Crystal record: Sr2Ca2FePtO8 (Amm2)

This crystal was built from Sr4FePtO8 (Cmmm; itself a constructed crystal) by replacing 50% of the Sr by Ca in an ordered pattern.

How was it computed?
r2SCAN: meta-GGA DFT (VASP), gave the structure
PBEsol: plane-wave DFT (VASP), relaxed for itself

Computing times, on virtual CPUs of a shared Intel Xeon server
Method | k-points | One run
r2SCAN (VASP) | 7×7×6 | not given
r2SCAN (GPAW) | 7×7×6 | 23 min on 8 CPUs
PBEsol (VASP) | 7×7×6 | not given
r2SCAN-L (VASP) | 7×7×6 | not given
HSE06 (VASP) | 4×4×3 | not given
PBEsol+DMFT (w2dynamics) | 8×6×8 | not given
One run is the wall time to compute the 14-atom cell from scratch, at fixed geometry with those k-points, plus any analysis of its bands, orbitals and charges, which differs between methods. DMFT's k-points and times are for primitive cells, which can have fewer atoms, and one run covers its bands and all the iterations of its loop.

A machine-learned potential finds that this structure, once disturbed, distorts and gains at least 21 meV per atom. r2SCAN tends to overstate a metal's moments. r2SCAN often misses the gap of magnetic compounds like this one. The density of states is a broadened average over interpolated bands, and can be 20% or more from the value at the Fermi level itself. The spins were started parallel, and another order may lie lower.

Where are the atoms?
The crystal is orthorhombic (Amm2). Its primitive cell in POSCAR format:
Sr2Ca2FePtO8
1.0
2.7399 -6.0708 0
2.7399 6.0708 0
0 0 5.4873
O Fe Sr Ca Pt
8 1 2 2 1
Direct
0.8454 0.1546 0
0.1623 0.8377 0
0.6628 0.3372 0.5
0.3277 0.6723 0.5
0.2462 0.2451 0.2442
0.7549 0.7538 0.7558
0.7549 0.7538 0.2442
0.2462 0.2451 0.7558
0.0017 0.9983 0
0.6458 0.3542 0
0.856 0.144 0.5
0.3576 0.6424 0
0.1411 0.8589 0.5
0.4972 0.5028 0.5

What is known of its stability?
At 0 K, the machine-learned potential CHGNet 0.3.0 finds it unstable, with imaginary vibration at the zone centre (down to 163i cm⁻¹).

What does the calculation predict?
Formation energy (eV/atom): r2SCAN gives −2.318, PBEsol gives −2.156
Spin moment per atom (μB): r2SCAN gives 0.30, PBEsol gives 0.28
Volume per atom (Å³): r2SCAN gives 13.04, PBEsol gives 12.77
Density of states within 0.4 eV of E_F (states/eV per atom): r2SCAN gives 0.25, PBEsol gives 0.26

It has no band gap in r2SCAN, and the states at the Fermi level are mainly O p and Pt d. Dynamical mean-field theory (PBEsol+DMFT in w2dynamics; U = 7.2 eV and J = 0.82 eV on Fe d; a static U of 8 eV on O p) describes the paramagnet at 600 K. Such results depend on U and J, and some true Mott insulators stay metals. The paramagnet is a bad metal, in which d electrons of Fe scatter too strongly to form quasiparticles, so it has no mass enhancement. It has unscreened d moments of up to 3.7 μB.